Relaxed structures from a DFT study of gaseous Rh(NMe2)3; name: tris(dimethylamido)rhodium

They can include metastable forms and fragments. An ion may have rearranged or come apart. Learned potentials proposed many of the starting structures.

The neutral form of Rh(NMe2)3 (6 C, 18 H, 3 N and 1 Rh atoms, singlet), relaxed in ωB97X-D3(BJ):
28
pbc="F F F"
Rh 0 0 0
C 0.841 2.579 1.038
N 0.975 1.136 1.074
C 1.951 0.677 2.043
H 0.093 2.877 0.291
H 0.525 2.974 2.024
H 1.803 3.061 0.778
H 2.955 1.088 1.821
H 2.016 -0.419 2.033
H 1.677 1 3.067
C -1.773 -1.88 1.326
N -1.625 -0.647 0.578
C -2.885 0.024 0.33
H -0.793 -2.35 1.489
H -2.418 -2.599 0.784
H -2.238 -1.693 2.314
H -3.393 0.283 1.28
H -2.722 0.951 -0.238
H -3.573 -0.622 -0.251
C 1.492 -1.65 -1.868
N 0.651 -0.489 -1.653
C 0.375 0.25 -2.869
H 2.471 -1.358 -2.296
H 1.018 -2.359 -2.574
H 1.672 -2.175 -0.92
H -0.265 1.117 -2.655
H 1.312 0.614 -3.334
H -0.141 -0.388 -3.613

The anion of Rh(NMe2)3 (6 C, 18 H, 3 N and 1 Rh atoms, charge -1, doublet), relaxed in ωB97X-D3(BJ):
28
pbc="F F F"
Rh 0.628 0.195 -0.046
C 0.862 2.811 1.366
N 1.357 1.462 1.287
C 1.728 0.984 2.594
H 0.592 3.181 0.363
H -0.047 2.901 2.01
H 1.616 3.515 1.794
H 2.515 1.618 3.069
H 2.117 -0.045 2.532
H 0.864 0.966 3.303
C -1.406 -1.8 0.458
N -1.069 -0.413 0.66
C -2.205 0.44 0.411
H -0.538 -2.442 0.674
H -1.736 -2.028 -0.583
H -2.237 -2.11 1.134
H -3.059 0.172 1.075
H -1.943 1.491 0.61
H -2.586 0.379 -0.636
C 1.321 -1.974 -1.983
N 0.712 -0.682 -1.811
C -0.28 -0.446 -2.826
H 1.816 -2.08 -2.979
H 0.584 -2.813 -1.914
H 2.087 -2.146 -1.21
H -0.749 0.54 -2.682
H 0.154 -0.469 -3.854
H -1.098 -1.208 -2.819
